Relaxed structures: Zn0.75Mg0.25Se/MgS0.1875Se0.8125 on Hg0.0625Cd0.9375S(001)

Each layer is strained to the substrate's lattice, and an alloy is one quasirandom cell.

Bulk Zn0.75Mg0.25Se, strained in its (001) plane (4 Mg, 16 Se and 12 Zn atoms), relaxed in r2SCAN+rVV10:
32
Lattice="8.2958 0 0 0 8.2958 0 0 0 11.06" pbc="T T T"
Mg 4.143 4.148 0.697
Zn 0.018 4.165 0.724
Zn 0.009 8.281 0.716
Zn 4.124 8.279 0.702
Se 6.289 4.146 2.107
Se 2.016 4.152 2.126
Se 2.061 8.288 2.075
Se 6.221 8.294 2.052
Zn 2.034 2.058 3.441
Zn 6.252 2.055 3.434
Zn 2.042 6.236 3.435
Zn 6.249 6.237 3.43
Se 4.145 2.074 4.734
Se 4.142 6.229 4.721
Se 0.005 6.228 4.825
Se 8.291 2.065 4.853
Zn 0.017 4.167 6.205
Mg 4.142 4.162 6.201
Zn 0.017 8.275 6.199
Mg 4.145 8.292 6.211
Se 6.284 4.218 7.605
Se 6.295 8.24 7.59
Se 2.005 8.294 7.638
Se 2.013 4.145 7.659
Zn 2.034 2.055 9.015
Mg 6.273 2.072 8.995
Zn 2.033 6.236 9.007
Zn 6.253 6.244 9.009
Se 4.142 6.278 10.321
Se 4.096 2.006 10.358
Se 8.292 6.222 10.41
Se 0.06 2.076 10.465

A superlattice of the two layers (29 Mg, 5 S, 43 Se and 19 Zn atoms), relaxed in r2SCAN:
96
Lattice="8.2958 0 0 0 8.2958 0 0 0 34.2766" pbc="T T T"
Zn -0.001 0.072 0.642
Zn 0.02 4.08 0.632
Zn 4.151 0.019 0.711
Mg 4.142 4.145 0.7
Se 2.049 0.021 2.038
Se 6.25 0.017 2.044
Se 1.995 4.127 2.084
Se 6.312 4.131 2.069
Zn 2.039 2.06 3.443
Zn 6.262 2.066 3.438
Zn 2.034 6.235 3.382
Zn 6.28 6.229 3.394
Se 4.15 2.075 4.736
Se 4.147 6.219 4.67
Se 0.019 6.227 4.816
Se 0.003 2.069 4.859
Zn 0.021 4.169 6.213
Mg 4.139 4.172 6.191
Zn 0.02 8.274 6.204
Mg 4.141 8.27 6.182
Se 6.281 4.209 7.608
Se 6.287 8.24 7.587
Se 2.016 8.295 7.642
Se 2.022 4.149 7.663
Zn 2.037 2.059 9.03
Mg 6.271 2.064 9.016
Zn 2.037 6.237 9.018
Zn 6.261 6.24 9.008
Se 4.151 6.272 10.331
Se 4.099 2.016 10.381
Se 0 6.217 10.433
Se 0.062 2.079 10.495
Zn 0.019 4.167 11.84
Mg 4.142 4.156 11.787
Zn 0.02 8.275 11.811
Zn 4.131 8.275 11.768
Se 6.214 8.289 13.141
Se 2.035 4.163 13.235
Se 6.272 4.152 13.22
Se 2.086 8.277 13.172
Zn 6.239 2.045 14.536
Zn 2.061 2.055 14.535
Zn 2.075 6.238 14.575
Zn 6.23 6.25 14.553
Se 0.005 2.042 15.906
Se 4.146 2.055 15.885
Se 0.002 6.249 15.924
Se 4.153 6.238 15.929
Mg 0.057 0.003 17.449
Mg 4.084 0.019 17.444
Mg 4.154 4.128 17.385
Mg 8.285 4.14 17.368
S 2.065 0.016 18.871
Se 6.223 0.018 18.875
Se 2.062 4.127 18.864
Se 6.23 4.125 18.894
Mg 2.005 2.012 20.33
Mg 6.219 6.233 20.349
Mg 2.066 6.28 20.264
Mg 6.281 2.055 20.416
S 0.023 2.047 21.807
Se 4.115 2.049 21.798
Se 0.022 6.244 21.806
Se 4.115 6.244 21.8
Mg 0.007 4.085 23.201
Mg 4.076 0.001 23.329
Mg 0.058 0.058 23.275
Mg 4.131 4.144 23.257
S 2.054 0.009 24.732
Se 6.228 0.007 24.725
Se 2.054 4.14 24.735
Se 6.23 4.139 24.726
Mg 2.069 2.012 26.166
Mg 6.214 2.066 26.237
Mg 6.218 6.229 26.226
Mg 2.062 6.285 26.153
Se 0.018 2.057 27.695
Se 4.117 2.052 27.703
Se 0.018 6.239 27.693
Se 4.115 6.246 27.704
Mg 0.061 0 29.215
Mg 0.012 4.148 29.168
Mg 4.125 4.142 29.181
Mg 4.078 0.009 29.251
Se 6.238 0.016 30.65
S 2.049 0.015 30.663
Se 2.061 4.136 30.696
Se 6.225 4.135 30.663
Mg 2 1.998 32.137
Mg 6.23 6.235 32.128
Mg 2.059 6.301 32.081
Mg 6.294 2.063 32.183
Se 4.136 2.017 33.558
S 0.011 2.066 33.606
Se 0.01 6.232 33.616
Se 4.133 6.291 33.58
